Relaxed structures: BiScO3/La0.5Y0.5LuO3 on PrScO3(001)

Each layer is strained to the substrate's lattice, and an alloy is one ordered cell. In a superlattice, the layers' middles were held while the interfaces relaxed.

Bulk BiScO3, strained in its (001) plane, started from a⁻a⁻c⁻ tilts (BiScO3), relaxed in r2SCAN:
{"group": "Imma", "cell": {"a": 5.708, "b": 8.093, "c": 5.708}, "sites": [["Bi", "4e", 0, 0.25, 0.4675], ["O", "4e", 0, 0.25, 0.8866], ["O", "8g", 0.25, 0.0697, 0.25], ["Sc", "4a", 0, 0, 0]]}

Bulk La0.5Y0.5LuO3, strained in its (001) plane, started from a⁻a⁻c⁻ tilts (La0.5Y0.5LuO3), relaxed in r2SCAN:
{"group": "Pmma", "cell": {"a": 8.611, "b": 5.708, "c": 5.708}, "sites": [["La", "2e", 0.25, 0, 0.5241], ["Lu", "2a", 0, 0, 0], ["Lu", "2d", 0, 0.5, 0.5], ["O", "2e", 0.25, 0, 0.1246], ["O", "2f", 0.25, 0.5, 0.348], ["O", "8l", 0.084, 0.2556, 0.7546], ["Y", "2f", 0.25, 0.5, 0.958]]}

A superlattice of the two layers (11 Bi, 7 La, 13 Lu, 72 O, 11 Sc and 6 Y atoms), relaxed in r2SCAN:
120
Lattice="5.708 0 0 0 5.708 0 0 0 49.6424" pbc="T T T"
O 3.88 0.936 0.375
O 4.768 3.859 0.372
O 0.687 0.169 1.979
Bi 5.695 2.642 1.992
O 2.183 3.012 2.034
Bi 2.905 5.514 2.035
O 3.92 1.075 3.566
O 4.663 3.929 3.56
Sc 2.864 2.85 4.023
Sc 0.02 5.697 4.001
O 1.092 1.739 4.478
O 1.793 4.605 4.466
Bi 2.817 0.201 6.026
O 3.519 2.671 6.024
Bi 0.051 3.052 6.019
O 5.059 5.525 6.014
O 1.071 1.76 7.581
O 1.783 4.614 7.581
Sc 0 0 8.029
Sc 2.854 2.854 8.029
O 3.925 1.094 8.477
O 4.637 3.948 8.477
O 0.658 0.179 10.036
Bi 5.665 2.654 10.036
O 2.196 3.033 10.036
Bi 2.897 5.508 10.036
O 3.925 1.094 11.595
O 4.637 3.948 11.595
Sc 0 0 12.043
Sc 2.854 2.854 12.043
O 1.071 1.76 12.492
O 1.783 4.614 12.492
Bi 2.811 0.2 14.051
O 3.512 2.675 14.051
Bi 0.043 3.054 14.051
O 5.05 5.529 14.051
O 1.066 1.761 15.613
O 1.784 4.612 15.603
Sc 2.86 2.853 16.049
Sc 5.706 5.7 16.052
O 3.932 1.093 16.508
O 4.654 3.931 16.481
Bi 5.671 2.63 18.031
O 2.197 3.002 18.041
O 0.647 0.196 18.054
Bi 2.878 5.515 18.071
O 3.896 1.066 19.645
O 4.613 3.935 19.609
Sc 2.853 2.874 20.039
Sc 5.696 5.668 20.081
O 1.747 4.579 20.444
O 1.103 1.72 20.532
Bi 0.043 2.979 22.033
La 2.798 0.248 22.065
O 3.525 2.641 22.076
O 5.134 5.574 22.084
O 1.112 1.782 23.545
O 1.978 4.789 23.876
Lu 0.045 5.671 24.244
Lu 2.843 2.868 24.276
O 4.085 1.207 24.837
O 4.648 3.949 24.87
O 0.682 0.398 26.347
O 2.026 3.095 26.34
La 2.949 5.448 26.308
Y 5.546 2.544 26.357
O 4.007 1.163 27.848
O 4.595 3.969 27.784
Lu 0.004 0.002 28.453
Lu 2.851 2.863 28.451
O 1.725 4.58 29.049
O 1.095 1.769 29.11
La 2.777 0.283 30.57
O 3.682 2.6 30.567
Y 0.139 3.147 30.569
O 5.049 5.316 30.568
O 1.091 1.768 32.023
O 1.736 4.584 32.098
Lu 0 0 32.681
Lu 2.854 2.854 32.681
O 3.972 1.124 33.263
O 4.617 3.94 33.338
O 0.655 0.396 34.801
Y 5.572 2.565 34.801
O 2.029 3.11 34.801
La 2.931 5.429 34.801
O 3.972 1.124 36.339
O 4.617 3.94 36.264
Lu 0 0 36.921
Lu 2.854 2.854 36.921
O 1.736 4.584 37.503
O 1.091 1.768 37.578
La 2.777 0.279 39.041
O 3.679 2.598 39.041
Y 0.136 3.143 39.041
O 5.053 5.312 39.041
O 1.095 1.765 40.494
O 1.728 4.585 40.576
Lu 0 0.006 41.167
Lu 2.845 2.857 41.165
O 3.988 1.149 41.766
O 4.599 3.96 41.828
O 0.662 0.41 43.285
Y 5.54 2.571 43.287
O 2.012 3.109 43.28
La 2.934 5.432 43.297
O 4.004 1.165 44.797
O 4.608 3.964 44.756
Lu 0.012 0.016 45.396
Lu 2.827 2.856 45.384
O 1.804 4.661 45.896
O 1.083 1.795 46.118
La 2.778 0.263 47.523
O 3.646 2.607 47.503
O 5.084 5.342 47.535
Y 0.098 3.142 47.602
O 1.076 1.681 49.041
O 1.628 4.506 48.989
Sc 0.006 5.69 49.537
Lu 2.878 2.853 49.565
